Relaxed structures from a DFT study of these cases:
- a Ga dangling bond (backed by three N) with added F near the interface of SiO2 on the polar faces of Al0.25Ga0.75N
- a Ga dangling bond (backed by three N) near the interface of SiO2 on the polar faces of Al0.25Ga0.75N

They can include metastable forms and reference structures, such as a clean host or a free molecule. Learned potentials proposed many of the starting structures, and made any amorphous part.

A periodic cell (Al20FGa59H5N75O73Si33, charge +4), relaxed in r2SCAN:
266
Lattice="11.4786 0 0 -0.4415 11.4701 0 0.8757 -0.6175 24.9292" pbc="T T T"
N 2.293 8.83 0.445
N 8.489 7.173 0.486
N 4.616 11.058 0.595
N 9.397 4.152 0.701
N 3.291 5.709 0.727
N 0.153 6.439 0.71
N 5.414 7.927 0.683
N 6.238 4.897 0.751
N 1.879 0.409 0.871
N 10.366 1.123 0.943
N 7.215 1.899 0.875
N 4.124 2.686 0.95
N 1.027 3.39 0.861
N 10.747 9.554 0.855
N 7.774 10.315 0.851
Ga 10.282 7.707 1.227
Ga 4.086 9.29 1.215
Ga 3.737 0.839 1.318
Ga 11.151 4.694 1.34
Ga 8.03 5.411 1.259
Ga 1.913 7.029 1.266
Ga 7.211 8.504 1.304
Al 1.045 10.058 1.28
Ga 6.787 0.076 1.355
Ga 9.006 2.386 1.402
Ga 2.779 3.968 1.432
Al 5.013 6.177 1.383
Al 9.476 10.84 1.438
Al 0.593 1.65 1.456
Ga 5.901 3.169 1.495
N 10.269 7.717 3.22
N 4.103 9.222 3.224
N 1.094 9.982 3.207
N 6.768 0.082 3.312
N 3.719 0.852 3.297
N 0.618 1.638 3.334
N 11.168 4.687 3.302
N 8.029 5.445 3.256
N 5.003 6.214 3.285
N 1.967 7.008 3.262
N 7.155 8.477 3.264
N 9.438 10.79 3.323
N 8.971 2.397 3.362
N 5.902 3.201 3.416
N 2.805 3.99 3.369
Ga 1.946 0.317 3.883
Ga 10.32 1.114 3.936
Ga 9.386 4.206 3.921
Al 6.309 4.973 3.93
Al 3.26 5.744 3.909
Ga 0.163 6.484 3.874
Ga 8.512 7.221 3.897
Al 5.417 7.983 3.872
Al 2.38 8.758 3.882
Ga 10.782 9.495 3.866
Ga 7.655 10.262 3.919
Ga 4.565 11.01 3.922
Ga 7.2 1.866 3.967
Ga 4.116 2.647 3.954
Ga 1.033 3.429 3.951
N 1.93 0.336 5.84
N 6.311 4.971 5.835
N 3.228 5.751 5.815
N 5.407 8.02 5.793
N 2.397 8.742 5.811
N 10.77 9.51 5.827
N 10.315 1.106 5.883
N 7.185 1.836 5.913
N 4.104 2.649 5.904
N 0.997 3.436 5.896
N 9.432 4.206 5.882
N 0.176 6.451 5.86
N 8.519 7.242 5.864
N 7.62 10.301 5.885
N 4.589 11.008 5.894
Al 11.178 4.694 6.444
Al 1.929 6.987 6.411
Al 6.755 0.079 6.488
Ga 3.693 0.84 6.492
Ga 0.614 1.616 6.485
Ga 8.969 2.393 6.46
Ga 5.887 3.183 6.497
Ga 2.784 3.97 6.475
Ga 8.063 5.462 6.513
Ga 4.991 6.247 6.524
Ga 10.297 7.742 6.468
Ga 7.16 8.502 6.502
Al 4.131 9.253 6.463
Ga 1.055 10.023 6.47
Ga 9.422 10.773 6.458
N 11.177 4.645 8.34
N 1.931 6.961 8.302
N 6.765 0.094 8.389
N 0.648 1.561 8.441
N 8.975 2.369 8.39
N 2.803 3.937 8.432
N 10.277 7.764 8.44
N 4.177 9.227 8.374
N 1.064 10.081 8.44
N 9.44 10.755 8.407
N 3.666 0.886 8.455
N 5.855 3.212 8.46
N 8.022 5.434 8.478
N 5.03 6.24 8.534
N 7.131 8.469 8.48
Ga 0.166 6.444 8.909
Ga 10.31 1.087 9
Ga 7.199 1.892 9.034
Al 4.108 2.67 8.962
Ga 1.036 3.372 9.031
Ga 9.407 4.158 9.009
Ga 2.383 8.735 8.964
Ga 7.659 10.271 9.024
Ga 4.556 11.032 9.034
Al 1.962 0.342 9.088
Al 6.293 4.941 9.14
Ga 3.229 5.725 9.112
Ga 8.501 7.227 9.092
Ga 10.794 9.544 9.089
Al 5.41 8.004 9.171
N 4.046 2.743 10.821
N 0.155 6.428 10.809
N 10.297 1.087 10.905
N 9.414 4.077 10.926
N 2.39 8.677 10.854
N 7.702 10.274 10.942
N 1.986 0.355 11.033
N 7.247 1.906 10.983
N 0.972 3.283 10.998
N 4.54 11.033 11.011
N 6.292 4.923 11.099
N 3.122 5.771 11.123
N 8.536 7.222 11.086
N 5.357 8.077 11.165
N 10.828 9.543 11.17
Ga 10.367 7.698 11.439
Ga 6.779 0.108 11.535
Ga 11.174 4.646 11.496
Ga 3.79 0.984 11.554
Al 0.554 1.497 11.594
Al 9.005 2.344 11.585
Ga 5.813 3.077 11.605
Ga 2.724 3.925 11.632
Al 1.766 7.048 11.568
Ga 9.419 10.815 11.634
Ga 8.111 5.381 11.671
Ga 7.197 8.548 11.733
Al 3.947 9.348 11.664
Ga 1.232 9.993 11.7
Ga 4.946 6.23 11.828
F 0.955 7.757 12.927
O 5.084 1.943 13.023
O 2.728 9.85 13.099
O 11.723 0.935 13.209
H 2.625 3.785 13.194
O 11.331 5.165 13.213
O 6.964 -0.084 13.294
O 9.338 2.145 13.267
O 8.664 5.125 13.365
O 7.582 8.912 13.482
O 5.033 5.992 13.634
O 9.098 11.046 13.748
Si 10.315 1.093 14
Si 7.513 10.408 14.083
Si 10.062 5.234 14.195
O 3.354 7.726 14.509
Si 5.21 2.274 14.641
O 6.389 3.409 14.745
Si 3.024 9.295 14.666
Si 4.154 6.377 14.941
O 4.415 10.054 14.913
O 10.005 6.636 15.027
O 3.718 2.757 15.06
O 2.98 5.257 15.171
O 10.208 4.058 15.262
O 10.634 1.49 15.522
O 5.587 1.03 15.579
O 6.922 10.505 15.588
O 1.173 3.251 15.695
Si 2.698 3.781 15.801
O 7.747 5.613 15.815
O 1.904 9.518 15.8
Si 5.365 10.926 15.882
Si 7.129 4.09 16.04
Si 11.093 2.975 16.052
Si 8.918 6.724 16.228
O 5.018 6.6 16.324
O 8.628 8.316 16.483
O 10.932 9.663 16.635
O 8.164 3.046 16.708
O 5.935 4.301 17.116
Si 0.98 9.39 17.149
O 3.052 3.844 17.349
Si 9.481 9.42 17.342
O 4.87 10.565 17.364
O 10.638 3.087 17.604
O 8.637 10.782 17.62
Si 5.6 5.794 17.653
O 9.471 6.203 17.662
O 1.079 7.933 17.897
Si 9.069 2.995 18.073
O 1.459 10.528 18.221
O 6.943 6.33 18.43
Si 3.155 4.644 18.736
O 4.417 5.666 18.737
O 9.862 8.913 18.838
Si 5.379 -0.439 18.912
O 8.865 1.622 18.871
Si 8.45 5.821 18.875
Si 8.483 0.065 18.953
O 8.576 4.211 19.035
O 1.843 5.558 18.953
O 4.494 0.912 19.104
O 6.907 -0.052 19.155
Si 1.392 7.08 19.265
Si 1.682 -0.368 19.736
O 3.393 3.446 19.781
O 4.472 9.767 19.838
O 2.079 1.191 19.916
Si 3.556 1.864 20.035
O 2.616 7.834 20.01
O 8.926 6.526 20.242
Si 9.948 9.848 20.173
O 11.191 10.868 20.162
O 11.596 6.904 20.271
O 8.661 10.805 20.265
Si 3.263 9.129 20.719
O 2.147 10.297 20.814
Si 10.197 7.142 21.037
O 10.044 8.732 21.324
O 4.269 1.878 21.492
O 5.888 -0.192 22.078
O 3.634 8.693 22.258
Si 5.199 1.176 22.564
O 10.106 6.463 22.55
O 5.348 4.161 23.23
O 1.556 7.296 23.24
O 6.121 8.635 23.157
O 6.381 1.998 23.339
O 11.495 4.248 23.3
O 10.168 1.898 23.422
O 8.804 4.119 23.376
O 2.747 4.67 23.358
O 7.396 6.229 23.399
O 1.549 0.892 23.524
O 4.699 6.568 23.514
Si 2.679 8.385 23.549
Ga 6.008 10.368 23.547
O 8.193 -0.56 23.583
O 8.698 8.321 23.568
O 10.335 10.336 23.646
O 4.14 0.583 23.706
Ga 7.05 3.81 23.727
Ga 1.188 5.562 23.664
Si 8.962 6.736 23.662
O 1.952 9.85 23.692
Si 10.214 3.451 23.806
Si 6.152 7.228 23.832
Ga 11.28 0.582 23.86
Si 4.189 5.058 23.861
Si 2.704 -0.073 24.037
Si 8.853 9.846 24.003
H 8.079 1.249 24.778
H 1.928 2.764 24.763
H 11.567 9.032 24.763
H 5.086 2.113 24.865

A periodic cell (Al20FGa59H5N75O73Si33, charge -1, net moment 1 μB), relaxed in r2SCAN:
266
Lattice="11.4786 0 0 -0.4415 11.4701 0 0.8757 -0.6175 24.9292" pbc="T T T"
N 2.276 8.831 0.425
N 8.473 7.168 0.476
N 4.6 11.05 0.569
N 9.379 4.145 0.665
N 6.221 4.881 0.727
N 3.274 5.705 0.697
N 0.137 6.435 0.681
N 5.402 7.919 0.665
N 1.853 0.403 0.848
N 1.01 3.381 0.829
N 10.731 9.552 0.825
N 7.761 10.313 0.823
N 10.35 1.123 0.914
N 7.202 1.891 0.852
N 4.11 2.684 0.936
Ga 8.009 5.396 1.244
Ga 1.897 7.02 1.249
Ga 10.27 7.701 1.22
Ga 4.072 9.286 1.202
Ga 6.768 0.072 1.34
Ga 3.719 0.835 1.298
Ga 11.132 4.687 1.322
Ga 7.197 8.503 1.297
Al 1.027 10.053 1.268
Al 0.57 1.644 1.448
Ga 8.989 2.381 1.395
Ga 2.762 3.962 1.41
Al 4.998 6.162 1.36
Al 9.462 10.843 1.422
Ga 5.887 3.158 1.487
N 8.01 5.435 3.227
N 1.949 6.998 3.231
N 10.249 7.707 3.192
N 7.136 8.47 3.241
N 4.084 9.211 3.199
N 1.076 9.969 3.18
N 6.75 0.074 3.286
N 3.701 0.839 3.267
N 0.603 1.63 3.307
N 8.95 2.39 3.334
N 2.783 3.982 3.338
N 11.146 4.674 3.263
N 4.984 6.204 3.256
N 9.421 10.78 3.291
N 5.885 3.192 3.395
Ga 1.925 0.312 3.87
Ga 10.3 1.108 3.921
Ga 4.096 2.639 3.936
Ga 1.008 3.423 3.938
Ga 9.369 4.196 3.915
Al 6.293 4.962 3.913
Al 3.239 5.732 3.892
Ga 0.138 6.466 3.861
Ga 8.492 7.208 3.885
Al 5.4 7.972 3.855
Al 2.358 8.746 3.864
Ga 10.757 9.485 3.854
Ga 7.638 10.259 3.908
Ga 4.548 11.006 3.908
Ga 7.184 1.86 3.959
N 1.911 0.319 5.81
N 10.292 1.091 5.85
N 6.296 4.956 5.803
N 3.209 5.735 5.784
N 0.158 6.432 5.823
N 8.498 7.228 5.833
N 5.388 8.007 5.761
N 2.38 8.721 5.778
N 10.748 9.49 5.795
N 7.164 1.821 5.889
N 4.087 2.631 5.87
N 0.971 3.428 5.863
N 9.417 4.197 5.856
N 7.598 10.291 5.858
N 4.573 10.99 5.869
Ga 8.956 2.38 6.45
Al 11.159 4.681 6.449
Al 1.903 6.963 6.399
Al 4.112 9.232 6.442
Ga 1.031 10.003 6.447
Ga 9.408 10.758 6.446
Al 6.741 0.068 6.475
Ga 3.672 0.823 6.473
Ga 0.589 1.605 6.463
Ga 5.869 3.17 6.486
Ga 2.757 3.947 6.459
Ga 8.051 5.444 6.51
Ga 4.978 6.228 6.506
Ga 10.281 7.719 6.46
Ga 7.148 8.487 6.49
N 11.158 4.646 8.324
N 1.906 6.935 8.271
N 4.151 9.203 8.345
N 6.737 0.085 8.365
N 3.641 0.861 8.427
N 0.619 1.551 8.399
N 8.951 2.362 8.362
N 5.834 3.204 8.435
N 2.787 3.901 8.387
N 10.253 7.737 8.401
N 7.108 8.46 8.448
N 1.036 10.054 8.4
N 9.414 10.739 8.379
N 8.003 5.417 8.453
N 5.025 6.224 8.489
Al 4.086 2.658 8.948
Ga 2.349 8.703 8.932
Al 1.915 0.326 9.021
Ga 10.28 1.077 8.97
Ga 7.182 1.888 9.02
Ga 1.008 3.369 9.029
Ga 9.391 4.148 9.011
Ga 0.129 6.444 8.961
Ga 7.633 10.257 9.002
Ga 4.538 11.006 9.007
Al 6.284 4.932 9.136
Ga 3.218 5.687 9.068
Ga 8.486 7.211 9.101
Al 5.394 7.983 9.147
Ga 10.753 9.498 9.08
N 4.061 2.681 10.793
N 2.343 8.645 10.825
N 10.27 1.09 10.873
N 9.396 4.078 10.917
N 0.154 6.441 10.851
N 7.666 10.267 10.918
N 1.938 0.333 10.964
N 7.235 1.892 10.96
N 0.971 3.269 10.966
N 3.168 5.696 11.011
N 8.475 7.204 11.039
N 4.513 10.992 10.995
N 6.279 4.905 11.088
N 5.321 8.057 11.129
N 10.798 9.535 11.099
Ga 3.734 0.933 11.399
Ga 6.765 0.098 11.513
Al 0.525 1.508 11.543
Ga 11.175 4.649 11.484
Al 1.836 6.934 11.507
Ga 9.411 10.799 11.538
Al 8.996 2.348 11.553
Ga 5.801 3.063 11.596
Al 3.907 9.293 11.642
Ga 1.169 9.976 11.557
Ga 2.721 3.882 11.657
Ga 8.12 5.375 11.667
Ga 7.186 8.515 11.691
Ga 4.923 6.191 11.792
Ga 10.312 7.66 11.761
O 5.18 2.081 13.093
O 2.743 9.725 13.095
O 11.701 0.928 13.163
O 9.307 2.139 13.249
H 2.755 3.744 13.177
O 11.321 5.028 13.238
F 1.745 7.164 13.155
O 6.931 -0.057 13.283
O 8.632 5.218 13.395
O 7.505 8.921 13.458
O 4.989 6.085 13.625
O 9.069 11.047 13.771
Si 10.297 1.089 13.958
Si 7.479 10.417 14.042
Si 10.045 5.229 14.171
Si 5.287 2.395 14.683
Si 3.054 9.383 14.699
O 6.44 3.551 14.827
O 3.632 7.914 14.896
O 4.255 10.426 14.929
Si 4.24 6.428 15.011
O 10.079 6.604 15.09
O 3.8 2.826 15.165
O 10.162 4.066 15.291
O 3.034 5.354 15.289
O 10.677 1.509 15.473
O 6.883 10.493 15.558
O 5.762 1.194 15.658
O 1.203 3.318 15.665
Si 2.735 3.851 15.816
O 1.849 9.573 15.776
Si 5.383 11.068 15.875
Si 11.123 3 15.998
O 7.824 5.601 15.973
Si 7.206 4.087 16.144
Si 9.007 6.707 16.283
O 5.193 6.501 16.366
O 8.66 8.298 16.521
O 10.918 9.717 16.674
O 8.224 2.99 16.764
Si 0.978 9.436 17.141
O 6.057 4.231 17.29
O 3.018 3.841 17.394
Si 9.473 9.427 17.366
O 4.941 10.651 17.37
O 10.722 3.056 17.584
Si 5.685 5.744 17.728
O 9.563 6.248 17.743
O 8.597 10.769 17.656
O 1.077 7.983 17.91
Si 9.17 2.973 18.09
O 1.47 10.573 18.219
O 7.005 6.3 18.547
Si 3.175 4.658 18.752
O 4.455 5.658 18.77
Si 5.408 -0.386 18.921
O 8.976 1.612 18.923
Si 8.53 5.812 18.921
O 9.872 8.929 18.863
Si 8.501 0.079 18.997
O 1.875 5.599 18.96
O 4.499 0.948 19.122
O 8.704 4.2 19.058
O 6.925 0.031 19.221
Si 1.42 7.118 19.263
Si 1.706 -0.336 19.74
O 3.394 3.479 19.827
O 4.49 9.789 19.799
O 2.099 1.219 19.948
O 2.651 7.873 19.987
Si 3.581 1.899 20.077
Si 9.977 9.859 20.195
O 11.211 10.892 20.16
O 8.984 6.513 20.3
O 11.641 6.926 20.293
O 8.676 10.795 20.299
Si 3.301 9.161 20.71
O 2.172 10.318 20.802
Si 10.25 7.151 21.076
O 10.103 8.744 21.34
O 4.321 1.911 21.512
O 5.774 -0.255 22.073
O 3.647 8.692 22.237
Si 5.231 1.158 22.587
O 10.141 6.476 22.583
O 6.148 8.63 23.138
O 5.34 4.179 23.212
O 1.559 7.302 23.207
O 11.473 4.257 23.265
O 2.741 4.698 23.318
O 6.432 1.929 23.366
O 10.18 1.905 23.359
O 8.769 4.097 23.354
O 7.398 6.25 23.374
O 8.186 -0.568 23.548
O 1.532 0.875 23.476
O 4.673 6.601 23.513
O 8.726 8.326 23.543
Si 2.688 8.382 23.53
Ga 5.999 10.366 23.512
O 10.321 10.347 23.605
O 4.112 0.639 23.723
Ga 7.008 3.711 23.714
Ga 1.175 5.566 23.657
Si 8.955 6.743 23.665
O 1.972 9.857 23.651
Si 10.194 3.451 23.777
Si 4.191 5.068 23.825
Si 6.143 7.228 23.817
Ga 11.266 0.589 23.867
Si 2.695 -0.064 24.018
Si 8.848 9.853 23.983
H 1.914 2.748 24.733
H 11.552 9.028 24.733
H 8.039 1.245 24.756
H 5.082 2.11 24.853

A periodic cell (Al20FGa59H5N75O73Si33, charge -2), relaxed in r2SCAN:
266
Lattice="11.4786 0 0 -0.4415 11.4701 0 0.8757 -0.6175 24.9292" pbc="T T T"
N 2.283 8.832 0.408
N 8.481 7.17 0.473
N 9.385 4.146 0.644
N 5.412 7.918 0.649
N 4.607 11.048 0.552
N 6.23 4.882 0.709
N 3.283 5.706 0.678
N 0.143 6.435 0.659
N 1.856 0.402 0.83
N 7.208 1.893 0.833
N 1.018 3.383 0.808
N 10.738 9.554 0.804
N 7.767 10.313 0.801
N 10.357 1.126 0.893
N 4.117 2.688 0.922
Ga 8.017 5.396 1.237
Ga 1.904 7.018 1.234
Ga 10.28 7.702 1.21
Ga 4.08 9.284 1.19
Ga 6.776 0.074 1.325
Ga 3.724 0.838 1.281
Ga 11.138 4.688 1.307
Al 5.006 6.161 1.347
Ga 7.204 8.505 1.288
Al 1.033 10.054 1.257
Al 0.576 1.648 1.432
Ga 8.994 2.384 1.38
Ga 2.768 3.965 1.399
Al 9.468 10.845 1.403
Ga 5.894 3.159 1.475
N 3.706 0.845 3.245
N 11.149 4.679 3.242
N 8.014 5.437 3.211
N 4.989 6.205 3.238
N 1.955 7 3.208
N 10.255 7.709 3.174
N 7.14 8.474 3.222
N 4.089 9.213 3.178
N 1.082 9.973 3.16
N 6.754 0.08 3.264
N 0.607 1.638 3.286
N 8.953 2.398 3.313
N 2.788 3.988 3.322
N 9.422 10.787 3.268
N 5.889 3.197 3.379
Ga 0.146 6.469 3.85
Al 5.404 7.973 3.842
Al 2.362 8.746 3.849
Ga 10.759 9.49 3.835
Ga 1.93 0.319 3.853
Ga 10.303 1.116 3.903
Ga 7.189 1.866 3.949
Ga 4.101 2.645 3.927
Ga 1.012 3.431 3.927
Ga 9.375 4.201 3.908
Al 6.298 4.966 3.906
Al 3.244 5.737 3.885
Ga 8.495 7.21 3.872
Ga 7.639 10.264 3.891
Ga 4.551 11.011 3.893
N 5.392 8.009 5.737
N 1.914 0.33 5.785
N 10.291 1.106 5.823
N 0.973 3.441 5.845
N 9.423 4.208 5.842
N 6.299 4.96 5.79
N 3.212 5.743 5.771
N 0.167 6.437 5.801
N 8.498 7.23 5.81
N 2.383 8.723 5.755
N 10.744 9.498 5.766
N 7.593 10.297 5.832
N 4.573 10.997 5.844
N 7.167 1.83 5.873
N 4.09 2.639 5.854
Ga 0.589 1.618 6.443
Ga 8.958 2.393 6.443
Al 11.164 4.695 6.45
Al 1.907 6.967 6.404
Ga 10.284 7.719 6.436
Al 4.117 9.235 6.423
Ga 1.034 10.008 6.418
Ga 9.401 10.772 6.414
Al 6.739 0.076 6.461
Ga 3.675 0.831 6.462
Ga 5.87 3.179 6.485
Ga 2.761 3.956 6.459
Ga 8.052 5.45 6.507
Ga 4.979 6.233 6.509
Ga 7.149 8.49 6.477
N 6.731 0.096 8.342
N 11.165 4.665 8.318
N 1.909 6.942 8.271
N 4.164 9.205 8.307
N 9.393 10.767 8.335
N 3.641 0.867 8.409
N 0.611 1.569 8.37
N 8.951 2.383 8.351
N 5.835 3.213 8.429
N 2.79 3.907 8.376
N 8.004 5.423 8.445
N 10.253 7.737 8.359
N 7.113 8.465 8.427
N 1.026 10.066 8.353
N 5.028 6.229 8.476
Ga 2.358 8.711 8.935
Al 1.903 0.338 8.974
Ga 10.276 1.093 8.951
Ga 7.182 1.895 9.015
Al 4.087 2.668 8.95
Ga 1.011 3.388 9.019
Ga 9.402 4.166 9.024
Ga 0.149 6.466 9.005
Ga 10.728 9.513 8.985
Ga 7.621 10.267 8.983
Ga 4.537 10.996 8.999
Al 6.285 4.943 9.144
Ga 3.211 5.701 9.116
Ga 8.491 7.216 9.083
Al 5.393 7.985 9.134
N 4.075 2.651 10.795
N 2.373 8.771 10.794
N 1.894 0.355 10.908
N 10.269 1.095 10.852
N 7.244 1.894 10.946
N 0.967 3.3 10.947
N 9.402 4.08 10.93
N 11.527 6.493 10.876
N 7.651 10.278 10.894
N 3.212 5.642 11.023
N 8.519 7.236 11.02
N 10.729 9.515 10.962
N 4.53 10.994 10.978
N 6.316 4.914 11.095
N 5.335 8.05 11.098
Ga 3.704 0.893 11.327
Ga 1.078 9.971 11.369
Ga 6.757 0.11 11.513
Al 0.52 1.545 11.512
Al 8.997 2.35 11.544
Ga 11.185 4.694 11.488
Ga 9.397 10.799 11.498
Ga 5.814 3.071 11.591
Al 10.297 7.722 11.556
Ga 2.734 3.877 11.661
Ga 8.153 5.4 11.683
Ga 7.181 8.512 11.66
Al 3.92 9.288 11.662
Ga 4.914 6.193 11.79
Ga 1.818 6.968 12.039
O 11.724 0.983 13.139
O 5.271 2.124 13.114
O 9.296 2.12 13.243
H 2.737 3.608 13.17
F 10.364 8.016 13.19
O 3.002 9.639 13.189
O 6.946 -0.069 13.284
O 11.393 5.014 13.26
O 8.72 5.31 13.409
O 7.479 8.908 13.429
O 5.054 6.114 13.635
O 9.11 11.027 13.668
Si 10.313 1.077 13.92
Si 7.526 10.402 13.996
Si 10.121 5.215 14.201
Si 5.36 2.355 14.705
Si 3.175 9.297 14.775
O 6.488 3.53 14.908
Si 4.294 6.351 15.03
O 3.545 7.771 15.047
O 4.427 10.228 15.137
O 3.857 2.709 15.216
O 10.185 3.959 15.239
O 3.119 5.232 15.259
O 10.219 6.479 15.253
O 10.686 1.435 15.46
O 5.841 1.132 15.649
O 7.057 10.508 15.551
O 1.245 3.231 15.661
Si 2.782 3.753 15.814
O 1.911 9.582 15.79
Si 5.551 11.025 15.934
Si 11.154 2.926 15.975
O 7.911 5.535 16.064
Si 7.27 4.03 16.221
O 5.273 6.407 16.376
Si 9.098 6.641 16.372
O 8.733 8.234 16.584
O 10.952 9.725 16.72
O 8.277 2.914 16.83
Si 1.027 9.432 17.138
O 3.041 3.803 17.4
O 6.132 4.168 17.382
Si 9.517 9.391 17.416
O 5.226 10.676 17.473
O 10.782 3.014 17.572
Si 5.748 5.693 17.763
O 9.632 6.211 17.848
O 8.6 10.702 17.755
O 1.113 7.978 17.922
Si 9.251 2.922 18.132
O 1.535 10.562 18.222
O 7.056 6.247 18.613
Si 3.213 4.64 18.742
O 4.493 5.638 18.777
O 9.942 8.893 18.91
Si 5.531 -0.377 19.01
O 9.106 1.564 18.983
O 1.923 5.592 18.951
Si 8.581 5.758 18.994
Si 8.576 0.05 19.1
O 8.778 4.145 19.111
O 4.565 0.927 19.15
Si 1.465 7.107 19.263
O 7.013 0.082 19.427
Si 1.774 -0.343 19.735
O 3.442 3.472 19.828
O 4.572 9.768 19.825
O 2.149 1.218 19.93
O 2.689 7.876 19.991
Si 3.629 1.893 20.075
Si 10.069 9.823 20.236
O 11.289 10.87 20.178
O 11.697 6.875 20.306
O 9.029 6.471 20.374
O 8.77 10.754 20.386
Si 3.36 9.155 20.715
O 2.256 10.335 20.801
Si 10.32 7.115 21.107
O 10.217 8.708 21.376
O 4.346 1.918 21.521
O 5.77 -0.264 22.081
O 3.678 8.682 22.246
Si 5.247 1.155 22.594
O 10.202 6.461 22.627
O 6.178 8.621 23.119
O 5.351 4.166 23.201
O 11.5 4.231 23.249
O 1.573 7.301 23.19
O 10.183 1.9 23.34
O 8.782 4.091 23.328
O 2.754 4.704 23.296
O 6.455 1.922 23.362
O 7.426 6.247 23.365
O 8.193 -0.572 23.528
O 1.54 0.873 23.452
O 4.7 6.59 23.493
O 8.752 8.324 23.518
Si 2.697 8.382 23.523
Ga 6.008 10.353 23.509
Ga 1.181 5.564 23.64
O 1.983 9.858 23.628
O 10.329 10.351 23.585
O 4.118 0.648 23.723
Ga 7.023 3.709 23.704
Si 8.98 6.743 23.667
Si 10.205 3.445 23.759
Si 4.205 5.064 23.809
Si 6.165 7.222 23.803
Ga 11.275 0.59 23.851
Si 2.701 -0.063 24.003
Si 8.857 9.851 23.963
H 8.043 1.248 24.737
H 1.922 2.753 24.712
H 11.561 9.027 24.713
H 5.087 2.12 24.84
